Relaxed point defects in Ir3Si5 (P21/c)

Each is one defect in a periodic cell, named by the atoms that it adds and removes. Nearby atoms may have rearranged, and its site needn't be the most stable one. Unless it was free, the lattice is the bulk crystal's, which may come from another functional.

One interstitial He atom (HeIr48Si80, charge -2), loosely relaxed in r2SCAN:
129
Lattice="-5.1598 0 10.3474 -12.8536 0 0.0011 0 -14.2235 0" pbc="T T T"
Ir -7.964 -9.448 0.074
Ir -1.542 -9.427 0.065
Si -4.229 -0.873 0.12
Si -7.266 -4.87 0.711
Si -0.766 -4.785 0.671
Si -8.486 -7.263 0.79
Si -2.032 -7.231 0.791
Si -12.999 -12.159 0.991
Si -6.593 -12.095 0.967
Ir -10.61 -8.473 1.067
Ir -4.18 -8.424 1.073
Ir -12.22 -2.512 1.078
Si -7.829 -1.591 1.142
Si -1.532 -1.613 1.113
Ir -10.683 -12.867 1.172
Ir -4.245 -12.805 1.172
Ir -5.584 -2.362 1.39
Si -9.634 -10.67 1.501
Si -3.195 -10.627 1.493
Si -11.591 -6.318 1.696
Si -5.18 -6.302 1.712
He -9.986 -1.356 1.747
Si -12.881 -8.665 1.78
Si -6.457 -8.658 1.783
Si -10.348 -3.987 1.949
Si -3.873 -4.002 2.009
Si -12.222 -0.377 2.143
Si -5.811 -0.164 2.144
Ir -8.088 -13.596 2.385
Ir -1.666 -13.631 2.375
Ir -8.021 -3.571 2.528
Ir -1.601 -3.615 2.535
Ir -13.855 -10.705 2.648
Ir -7.431 -10.69 2.656
Ir -13.739 -6.501 2.824
Ir -7.333 -6.488 2.816
Si -9.63 -7.282 3.04
Si -3.177 -7.278 3.051
Si -11.56 -11.127 3.174
Si -5.132 -11.1 3.167
Si -2.537 -1.571 3.411
Si -10.272 -13.436 3.51
Si -3.815 -13.42 3.475
Si -8.971 -1.561 3.508
Si -12.142 -3.419 3.566
Si -5.81 -3.53 3.681
Ir -9.844 -9.474 3.794
Ir -3.409 -9.474 3.795
Si -13.974 -8.718 4.047
Si -7.569 -8.711 4.049
Ir -11.189 -5.725 4.023
Ir -4.771 -5.72 4.025
Ir -4.823 -1.322 4.103
Si -8.874 -4.972 4.218
Si -2.415 -4.984 4.236
Ir -11.215 -1.256 4.273
Si -13.343 -0.149 4.415
Si -6.951 -0.139 4.401
Si -14.609 -11.99 4.468
Si -8.201 -11.976 4.469
Si -11.221 -7.998 5.081
Si -4.799 -8.008 5.077
Ir -13.902 -2.325 5.13
Ir -7.436 -2.334 5.143
Ir -4.12 -11.874 5.234
Ir -10.542 -11.844 5.256
Si -13.217 -6.204 5.26
Si -6.817 -6.216 5.252
Si -4.643 -14.062 5.941
Si -3.384 -2.24 5.862
Si -11.059 -14.009 6.042
Si -9.812 -2.203 5.962
Si -15.591 -9.244 6.112
Si -9.178 -9.241 6.115
Ir -6.773 -12.88 6.249
Ir -13.216 -12.865 6.261
Ir -13.253 -8.509 6.325
Ir -6.838 -8.502 6.322
Si -10.484 -5.487 6.296
Si -4.029 -5.525 6.289
Ir -8.195 -4.736 6.541
Ir -14.602 -4.754 6.554
Si -12.209 -10.683 6.686
Si -5.788 -10.683 6.673
Si -15.476 -12.666 6.946
Si -14.17 -0.799 6.885
Si -7.773 -0.786 6.888
Si -9.046 -12.649 6.969
Si -6.439 -3.167 7.154
Si -12.882 -3.127 7.179
Si -14.828 -6.95 7.29
Si -8.406 -6.925 7.301
Ir -4.272 -7.756 7.508
Ir -10.692 -7.724 7.53
Ir -10.589 -3.522 7.731
Ir -4.147 -3.544 7.663
Ir -16.437 -10.635 7.823
Ir -10.011 -10.616 7.847
Ir -16.342 -0.608 7.933
Ir -9.914 -0.587 8.045
Si -5.791 -14.021 8.216
Si -12.216 -14.031 8.251
Si -14.14 -10.238 8.352
Si -7.715 -10.227 8.361
Si -12.841 -7.925 8.641
Si -6.418 -7.905 8.637
Si -11.563 -5.566 8.576
Si -5.11 -5.59 8.569
Si -14.808 -3.589 8.879
Si -8.395 -3.566 8.863
Ir -12.422 -11.851 9.016
Ir -5.976 -11.843 9.005
Si -16.558 -12.612 9.236
Si -10.142 -12.593 9.248
Si -5.118 -2.11 9.233
Ir -13.78 -1.398 9.214
Ir -7.405 -1.352 9.184
Ir -13.827 -5.808 9.272
Ir -7.395 -5.762 9.278
Si -11.434 -2.115 9.419
Si -15.961 -7.031 9.539
Si -9.534 -6.951 9.563
Si -17.209 -9.378 9.651
Si -10.773 -9.343 9.659
Ir -16.418 -4.857 10.232
Si -13.806 -13.361 10.295
Si -7.372 -13.316 10.28
Ir -10.066 -4.772 10.294
Si -15.951 -0.922 10.304

One interstitial He atom (HeIr48Si80, charge -1, atomic moments summing to 0.7 μB), loosely relaxed in r2SCAN:
129
Lattice="-5.1598 0 10.3474 -12.8536 0 0.0011 0 -14.2235 0" pbc="T T T"
Ir -7.961 -9.45 0.071
Ir -1.541 -9.433 0.064
Si -4.227 -0.874 0.103
Si -7.264 -4.868 0.715
Si -0.786 -4.816 0.692
Si -8.483 -7.263 0.791
Si -2.039 -7.24 0.791
Si -13.009 -12.129 0.971
Si -6.592 -12.087 0.955
Ir -10.611 -8.463 1.069
Ir -4.182 -8.428 1.071
Si -7.818 -1.594 1.134
Si -1.526 -1.609 1.122
Ir -10.683 -12.851 1.161
Ir -4.248 -12.809 1.16
Ir -12.176 -2.447 1.194
Ir -5.579 -2.361 1.384
Si -9.631 -10.661 1.497
Si -3.201 -10.63 1.49
Si -11.597 -6.32 1.706
Si -5.181 -6.304 1.712
He -9.934 -1.329 1.731
Si -12.883 -8.666 1.779
Si -6.457 -8.659 1.782
Si -10.338 -3.986 1.993
Si -3.878 -4.004 2.011
Si -12.247 -0.278 2.125
Si -5.806 -0.164 2.137
Ir -8.082 -13.591 2.38
Ir -1.68 -13.616 2.362
Ir -8.014 -3.571 2.534
Ir -1.603 -3.61 2.538
Ir -13.858 -10.702 2.648
Ir -7.431 -10.689 2.654
Ir -13.745 -6.502 2.827
Ir -7.332 -6.489 2.82
Si -9.625 -7.288 3.046
Si -3.184 -7.281 3.051
Si -11.562 -11.115 3.172
Si -5.135 -11.098 3.167
Si -2.547 -1.565 3.408
Si -10.264 -13.433 3.486
Si -3.825 -13.414 3.471
Si -8.939 -1.544 3.501
Si -12.203 -3.491 3.627
Si -5.806 -3.529 3.683
Ir -9.841 -9.48 3.8
Ir -3.412 -9.474 3.796
Si -13.98 -8.72 4.049
Ir -11.195 -5.727 4.027
Ir -4.77 -5.718 4.028
Si -7.563 -8.714 4.051
Ir -4.821 -1.322 4.105
Si -8.868 -4.98 4.221
Si -2.423 -4.991 4.239
Ir -11.229 -1.295 4.196
Si -13.365 -0.156 4.397
Si -6.941 -0.133 4.402
Si -14.61 -11.987 4.467
Si -8.195 -11.974 4.47
Si -11.223 -8.006 5.087
Si -4.798 -8.005 5.083
Ir -13.9 -2.339 5.121
Ir -7.433 -2.333 5.142
Ir -10.544 -11.873 5.245
Ir -4.117 -11.875 5.234
Si -13.225 -6.215 5.266
Si -6.813 -6.216 5.258
Si -4.638 -14.063 5.945
Si -9.811 -2.232 5.926
Si -3.391 -2.241 5.873
Si -11.056 -14.047 6.001
Si -15.595 -9.241 6.113
Si -9.174 -9.238 6.118
Ir -13.203 -12.888 6.248
Ir -6.768 -12.88 6.25
Ir -13.257 -8.514 6.328
Ir -6.836 -8.501 6.326
Si -10.479 -5.497 6.299
Si -4.034 -5.517 6.298
Ir -8.193 -4.735 6.542
Ir -14.607 -4.753 6.556
Si -12.213 -10.695 6.676
Si -5.787 -10.682 6.668
Si -15.469 -12.665 6.944
Si -14.172 -0.807 6.882
Si -7.761 -0.79 6.888
Si -9.043 -12.657 6.96
Si -6.442 -3.157 7.167
Si -12.886 -3.131 7.181
Si -14.831 -6.946 7.297
Si -8.406 -6.925 7.302
Ir -10.695 -7.725 7.531
Ir -4.272 -7.744 7.52
Ir -10.592 -3.523 7.718
Ir -4.152 -3.536 7.686
Ir -16.438 -10.632 7.821
Ir -10.015 -10.624 7.833
Ir -16.34 -0.612 7.943
Ir -9.912 -0.605 8.015
Si -12.21 -14.043 8.238
Si -5.784 -14.029 8.218
Si -14.142 -10.234 8.35
Si -7.718 -10.227 8.353
Si -12.844 -7.923 8.643
Si -6.42 -7.906 8.64
Si -11.566 -5.564 8.577
Si -5.118 -5.578 8.578
Si -14.812 -3.586 8.883
Si -8.397 -3.57 8.863
Ir -12.423 -11.857 8.997
Ir -5.983 -11.844 8.992
Si -16.56 -12.605 9.226
Si -10.143 -12.603 9.234
Ir -13.78 -1.398 9.211
Ir -7.384 -1.37 9.188
Ir -13.833 -5.798 9.279
Ir -7.399 -5.765 9.281
Si -5.092 -2.129 9.302
Si -11.432 -2.123 9.412
Si -17.205 -9.369 9.648
Si -15.965 -7.005 9.552
Si -9.538 -6.954 9.563
Si -10.77 -9.345 9.65
Si -13.8 -13.359 10.287
Si -7.374 -13.317 10.269
Ir -16.444 -4.828 10.265
Ir -10.067 -4.772 10.292
Si -15.935 -0.893 10.311

One interstitial He atom (HeIr96Si160), relaxed in r2SCAN:
257
Lattice="-11.5866 0 10.348 14.1206 0 10.3457 1.267 14.2235 10.3469" pbc="T T T"
Ir -1.691 0.615 2.349
Si 1.293 3.125 3.168
Si 2.591 0.806 3.462
Si -1.765 2.242 4.46
Ir 2.319 2.339 5.23
Si -4.625 0.148 5.961
Si 1.807 0.15 5.951
Si 3.686 4.989 6.111
Ir -0.339 1.335 6.227
Ir 6.092 1.328 6.242
Ir -0.402 5.712 6.323
Si 0.644 3.533 6.656
Si -2.607 1.559 6.945
Si 3.821 1.555 6.948
Ir 2.157 6.498 7.527
Ir -3.584 3.592 7.819
Ir 2.847 3.596 7.815
Si -5.765 0.173 8.224
Si 0.647 0.181 8.172
Si 7.089 0.173 8.222
Si -1.289 3.992 8.342
Si 5.142 3.992 8.34
Si 0.01 6.307 8.639
Si 1.291 8.667 8.571
Ir -5.995 2.365 8.969
Ir 0.434 2.374 8.957
Ir 6.86 2.365 8.968
Si -3.71 1.612 9.219
Si 2.734 1.63 9.214
Si 9.145 1.612 9.219
Ir -0.98 8.44 9.279
Si 1.429 12.097 9.406
Si -4.336 4.874 9.641
Si 2.091 4.876 9.638
Si 8.516 4.873 9.64
Si -3.118 7.26 9.559
Si 3.31 7.26 9.56
Si -0.968 0.915 10.247
Si -7.371 0.892 10.257
Si 5.479 0.892 10.255
Si 11.908 0.893 10.254
Ir 2.797 9.45 10.287
Ir -6.689 4.774 10.408
Ir -0.261 4.774 10.409
Ir 6.164 4.774 10.406
Si -0.776 6.965 11.135
Si 5.651 6.964 11.134
Si 0.444 9.351 11.053
Si -5.325 2.129 11.289
Si 7.529 2.126 11.288
Si 1.104 2.167 11.294
Ir -2.914 5.784 11.416
Ir 3.513 5.784 11.415
Ir 9.94 5.783 11.415
Ir -9.409 1.401 11.497
Ir -2.987 1.406 11.5
Ir 3.448 1.401 11.505
Ir 9.87 1.401 11.495
Si -0.186 12.612 11.473
Ir 2.099 11.858 11.724
Si -8.362 3.582 11.834
Si -1.935 3.584 11.839
Si 4.49 3.581 11.833
Si 10.918 3.581 11.831
Si -5.184 5.556 12.124
Si 1.243 5.562 12.126
Si 7.668 5.556 12.122
Si -3.903 7.917 12.055
Si 2.524 7.917 12.054
Si 8.951 7.916 12.054
Si 3.821 10.234 12.35
Si -2.606 10.233 12.351
Si 1.871 14.05 12.467
Ir -6.849 0.615 12.7
Ir -0.419 0.616 12.705
Ir 6.006 0.614 12.7
Ir -0.311 10.633 12.874
Ir 6.117 10.632 12.874
Ir -6.165 3.523 12.994
Ir 0.262 3.532 13.003
Ir 6.689 3.522 12.993
Ir 13.116 3.523 12.989
Ir -6.05 7.727 13.168
Ir 0.376 7.729 13.167
Ir 6.804 7.726 13.166
Si -8.344 6.939 13.397
Si -1.918 6.94 13.397
Si 4.51 6.938 13.396
Si 10.936 6.937 13.395
Si -3.868 3.125 13.519
Si 2.56 3.125 13.521
Si 8.986 3.124 13.514
Si -1.289 12.668 13.741
Si 5.139 12.667 13.743
Si -2.568 0.806 13.812
Si 3.865 0.805 13.82
Si 10.283 0.805 13.811
Si -4.537 10.693 14.034
Si 1.889 10.692 14.032
Si 8.316 10.693 14.033
Ir -8.572 4.748 14.143
Ir -2.148 4.749 14.145
Ir 4.282 4.747 14.144
Ir 10.709 4.746 14.143
Si -6.286 5.502 14.394
Si 0.138 5.508 14.398
Si 6.568 5.501 14.393
Si 12.995 5.501 14.392
Ir -3.491 8.514 14.372
Ir 2.935 8.512 14.37
Ir 9.362 8.511 14.371
Ir 2.868 12.895 14.447
Ir -3.559 12.895 14.452
Si -7.579 9.238 14.58
Si -1.151 9.24 14.58
Si 5.276 9.238 14.578
Si 0.729 14.076 14.726
Si 7.157 14.075 14.732
Si -6.916 2.238 14.813
Si -0.491 2.237 14.816
Si 5.938 2.24 14.814
Si -9.951 6.22 15.431
Si -3.525 6.221 15.432
Si 2.902 6.219 15.43
Si 9.33 6.219 15.429
Ir -6.205 11.886 15.462
Ir 0.216 11.886 15.457
Ir 6.644 11.886 15.458
Ir -2.844 2.338 15.582
Ir 3.584 2.337 15.583
Ir 10.005 2.338 15.578
Si -5.529 8.005 15.611
Si 0.898 8.005 15.61
Si 7.325 8.002 15.609
Si 13.752 8.003 15.61
Si -2.137 11.984 16.226
Si 4.291 11.986 16.225
Si 10.716 11.985 16.227
Si -3.357 0.148 16.308
Si 3.072 0.148 16.315
Si -1.476 4.986 16.463
Si 4.952 4.984 16.461
Si 11.379 4.985 16.461
Ir 0.933 1.329 16.594
Ir 7.359 1.329 16.589
Si -9.195 8.723 16.648
Si -2.767 8.723 16.647
Si 3.663 8.715 16.643
Si 10.086 8.722 16.646
Ir -5.562 5.712 16.67
Ir 0.865 5.712 16.671
Ir 7.292 5.71 16.669
Ir -6.909 9.478 16.898
Ir -0.481 9.477 16.897
Ir 5.948 9.474 16.895
Ir 12.373 9.476 16.898
Si -4.516 3.531 17.008
Si 1.911 3.531 17.009
Si 8.337 3.531 17.007
Si -6.483 13.418 17.23
Si -0.064 13.419 17.221
Si 6.369 13.417 17.228
Si -1.339 1.556 17.298
Si 5.09 1.556 17.299
Si -5.185 11.099 17.527
Si 1.241 11.099 17.52
Si 7.669 11.099 17.521
Si -7.136 7.287 17.645
Si -0.709 7.285 17.645
Si 5.719 7.284 17.644
Si 12.144 7.285 17.644
Ir -3.003 6.497 17.875
Ir 3.425 6.495 17.874
Ir 9.851 6.497 17.873
Ir -2.888 10.702 18.048
Ir 3.539 10.692 18.038
Ir 9.965 10.701 18.046
Ir -9.316 10.701 18.052
Ir -2.316 3.591 18.167
Ir 4.112 3.591 18.167
Ir -2.205 13.61 18.34
Ir 4.22 13.607 18.336
Ir 10.649 13.608 18.341
Si 1.93 0.173 18.573
Si -0.021 3.99 18.691
Si 6.406 3.99 18.69
Si -3.868 8.668 18.919
Si 2.558 8.662 18.915
Si 8.985 8.667 18.917
Si -5.15 6.307 18.987
Si 1.277 6.306 18.986
Si 7.704 6.306 18.985
Si -7.118 10.642 19.209
Si -0.689 10.642 19.207
Si 5.735 10.64 19.201
Si 12.163 10.642 19.207
Ir 1.702 2.366 19.317
Ir -6.069 12.822 19.545
Ir 0.353 12.822 19.535
Ir 6.788 12.817 19.541
Ir 13.21 12.822 19.543
Si 3.987 1.612 19.567
Ir -6.139 8.441 19.626
Ir 0.287 8.44 19.625
Ir 6.714 8.439 19.625
Si 2.697 12.057 19.746
Si -3.729 12.097 19.753
Si 9.125 12.095 19.751
Si -1.85 7.26 19.907
Si 4.577 7.259 19.906
Si 3.357 4.873 19.987
Ir -2.363 9.45 20.635
Ir 4.061 9.45 20.631
Ir 10.49 9.45 20.633
He 2.535 14.213 20.698
Ir 1.004 4.774 20.754
Si -8.108 13.33 20.787
Si -1.678 13.331 20.785
Si 4.769 13.308 20.793
Si 11.172 13.332 20.784
Si 1.709 9.348 21.403
Si -4.716 9.35 21.401
Si 8.137 9.35 21.4
Si 0.49 6.964 21.481
Si 6.918 6.964 21.481
Si 2.371 2.127 21.635
Ir 4.78 5.784 21.762
Si -5.345 12.612 21.821
Si 1.067 12.594 21.826
Si 7.511 12.611 21.822
Ir 3.367 11.849 22.083
Ir -3.059 11.859 22.072
Ir 9.795 11.858 22.072
Si 3.791 7.917 22.401
Si 2.509 5.557 22.469
Si -1.341 10.232 22.7
Si 5.089 10.232 22.699
Si -3.289 14.05 22.818
Si 9.566 14.05 22.817
Si 3.154 14.043 22.868
Ir 0.953 10.627 23.226
Ir 7.384 10.632 23.222
Ir 1.644 7.726 23.514
Si -0.021 12.669 24.093
Si 6.408 12.665 24.095
Si 3.156 10.691 24.384
Ir 4.203 8.512 24.718
Ir -2.292 12.895 24.799
Ir 4.139 12.889 24.813
Si 0.114 9.235 24.93
Si 1.993 14.074 25.09
Si 8.425 14.075 25.08
Ir 1.482 11.884 25.81
Si 5.565 11.981 26.581
Si 1.21 13.418 27.578
Si 2.508 11.098 27.872
Ir 5.492 13.608 28.691
